Relaxed crystal structures

Sr9Sn3O2 (P-3m1), relaxed in r2SCAN:
{"group": "P-3m1", "cell": {"a": 7.385, "c": 9.053}, "sites": [["Sr", "3e", 0.5, 0, 0], ["Sr", "6i", 0.1709, 0.8291, 0.327], ["Sn", "1a", 0, 0, 0], ["Sn", "2d", "1/3", "2/3", 0.6682], ["O", "2d", "1/3", "2/3", 0.1629]]}

Sr3Si2As4 (C2/c), relaxed in r2SCAN:
{"group": "C2/c", "cell": {"a": 9.24, "b": 16.899, "c": 7.414, "beta": 122.49}, "sites": [["Sr", "4e", 0, 0.0584, 0.25], ["Sr", "4e", 0, 0.5649, 0.25], ["Sr", "4e", 0, 0.8134, 0.25], ["Si", "8f", 0.1511, 0.3206, 0.3441], ["As", "8f", 0.2449, 0.4327, 0.2527], ["As", "8f", 0.2472, 0.197, 0.2834]]}

Sr4As2O (I4/mmm), relaxed in r2SCAN:
{"group": "I4/mmm", "cell": {"a": 4.847, "c": 16.356}, "sites": [["Sr", "4c", 0, 0.5, 0], ["Sr", "4e", 0, 0, 0.3268], ["As", "4e", 0, 0, 0.136], ["O", "2b", 0, 0, 0.5]]}

Sr5Au2O8 (I4/mmm), relaxed in r2SCAN:
{"group": "I4/mmm", "cell": {"a": 8.315, "c": 6.526}, "sites": [["Sr", "2a", 0, 0, 0], ["Sr", "8h", 0.2774, 0.2774, 0], ["Au", "4d", 0, 0.5, 0.25], ["O", "16n", 0, 0.2565, 0.2385]]}

Sr2AgO3 (Immm), relaxed in r2SCAN:
{"group": "Immm", "cell": {"a": 3.466, "b": 4.157, "c": 13.043}, "sites": [["Ag", "2a", 0, 0, 0], ["Sr", "4i", 0, 0, 0.3511], ["O", "2d", 0.5, 0, 0.5], ["O", "4i", 0, 0, 0.1634]]}

Sr2AgO3 (Immm), relaxed in r2SCANh:
{"group": "Immm", "cell": {"a": 3.459, "b": 4.139, "c": 13.045}, "sites": [["Ag", "2a", 0, 0, 0], ["Sr", "4i", 0, 0, 0.3508], ["O", "2d", 0.5, 0, 0.5], ["O", "4i", 0, 0, 0.1633]]}

Sr14Sn3As12 (R3), relaxed in r2SCAN:
{"group": "R3", "cell": {"a": 13.118, "c": 17.399}, "sites": [["Sr", "3a", 0, 0, 0], ["Sr", "3a", 0, 0, 0.2133], ["Sr", "9b", 0.0416, 0.4436, 0.8232], ["Sr", "9b", 0.0456, 0.5942, 0.5812], ["Sr", "9b", 0.0472, 0.5967, 0.0871], ["Sr", "9b", 0.0724, 0.4784, 0.3413], ["Sn", "3a", 0, 0, 0.4], ["Sn", "3a", 0, 0, 0.5637], ["Sn", "3a", 0, 0, 0.7922], ["As", "9b", 0.1606, 0.7097, 0.7674], ["As", "9b", 0.1678, 0.4634, 0.0081], ["As", "9b", 0.1704, 0.721, 0.2618], ["As", "9b", 0.171, 0.4564, 0.5272]]}

LiSrSb (Pnma), relaxed in r2SCAN:
{"group": "Pnma", "cell": {"a": 8.065, "b": 4.829, "c": 8.479}, "sites": [["Li", "4c", 0.1591, 0.25, 0.0752], ["Sr", "4c", 0.0041, 0.25, 0.7081], ["Sb", "4c", 0.2762, 0.25, 0.4063]]}
